Relaxed surfaces of Na2MgB4C4 (P2/c)

Miller indices refer to the conventional cell with roughly a = 7.8 Å, b = 5.5 Å, c = 4.8 Å, beta = 89.8°. A slab's termination, or an adsorbate's site, needn't be the most stable one. Unless it was free, the lattice is the bulk crystal's, which may come from another functional.

A (100) slab (16 B, 16 C, 4 Mg and 8 Na atoms), relaxed in r2SCAN+rVV10:
44
Lattice="4.7999 0 0 0 5.5266 0 0 0 30.3888" pbc="T T F"
Na 1.222 3.106 7.338
Na 3.637 5.384 7.382
B 2.809 3.441 9.4
C 4.406 3.471 9.363
B 0.435 4.841 9.444
B 2.822 0.728 9.51
B 0.395 2.094 9.455
C 1.998 2.079 9.456
C 2.033 4.851 9.494
C 4.422 0.698 9.586
Mg 1.203 0.902 11.286
Mg 3.616 4.614 11.256
C 2.809 0.69 13.08
B 4.407 0.702 13.103
B 2.032 2.097 13.123
B 4.432 3.43 13.116
C 0.409 4.837 13.067
B 2.01 4.824 13.096
C 0.434 2.067 13.167
C 2.834 3.46 13.155
Na 1.223 0.678 15.196
Na 3.622 2.066 15.196
Na 1.222 3.461 15.192
Na 3.622 4.849 15.192
C 2.01 2.067 17.233
C 4.411 3.46 17.221
B 2.834 0.702 17.293
C 4.435 0.689 17.322
B 0.413 2.097 17.273
B 2.812 3.429 17.266
B 0.437 4.824 17.285
C 2.036 4.836 17.308
Mg 1.229 0.913 19.133
Mg 3.641 4.624 19.103
C 0.422 4.829 20.803
C 2.812 0.676 20.895
B 4.409 0.685 20.945
C 2.847 3.448 20.932
B 4.449 3.433 20.934
B 2.023 4.798 20.879
C 0.438 2.056 21.026
B 2.035 2.085 20.989
Na 1.207 0.143 23.007
Na 3.622 2.42 23.051

A (100) slab (24 B, 24 C, 6 Mg and 12 Na atoms), relaxed in r2SCAN+rVV10 with the first 26 atoms held:
66
Lattice="4.7999 0 0 0 5.5266 0 0 0 38.1731" pbc="T T F"
Na 1.222 0.676 15.194
Na 3.622 2.066 15.194
Na 1.222 3.461 15.194
Na 3.622 4.85 15.194
C 2.011 2.067 17.219
C 4.411 3.46 17.219
B 2.836 0.704 17.287
C 4.436 0.69 17.321
B 0.413 2.099 17.263
B 2.813 3.428 17.263
B 0.436 4.823 17.287
C 2.036 4.837 17.321
Mg 1.233 0.907 19.087
Mg 3.633 4.62 19.087
C 2.831 0.69 20.852
B 4.43 0.704 20.886
B 2.054 2.099 20.91
B 4.454 3.428 20.91
C 0.431 4.837 20.852
B 2.03 4.823 20.886
C 0.456 2.067 20.954
C 2.856 3.46 20.954
Na 1.245 0.676 22.979
Na 3.645 2.066 22.979
Na 1.245 3.461 22.979
Na 3.645 4.85 22.979
Na 1.224 3.101 7.339
Na 3.635 5.376 7.387
B 2.808 3.44 9.402
C 4.405 3.469 9.365
B 0.435 4.84 9.447
B 2.821 0.727 9.513
B 0.395 2.092 9.456
C 1.997 2.077 9.458
C 2.032 4.849 9.499
C 4.421 0.696 9.589
Mg 1.202 0.902 11.288
Mg 3.616 4.613 11.258
C 2.809 0.69 13.082
B 4.407 0.702 13.105
B 2.031 2.097 13.124
B 4.431 3.429 13.118
C 0.409 4.837 13.07
B 2.01 4.824 13.097
C 0.433 2.067 13.17
C 2.834 3.46 13.16
C 2.033 2.067 25.014
B 2.835 3.429 25.049
C 4.434 3.46 25.003
B 2.856 0.702 25.076
C 4.458 0.69 25.103
B 0.436 2.097 25.055
B 0.459 4.824 25.069
C 2.058 4.836 25.091
Mg 1.251 0.914 26.915
Mg 3.665 4.624 26.885
C 0.446 4.83 28.584
C 2.835 0.677 28.675
B 4.432 0.687 28.727
C 2.87 3.449 28.715
B 4.472 3.434 28.717
B 2.046 4.8 28.66
C 0.462 2.057 28.808
B 2.058 2.087 28.771
Na 1.232 0.151 30.786
Na 3.643 2.425 30.834
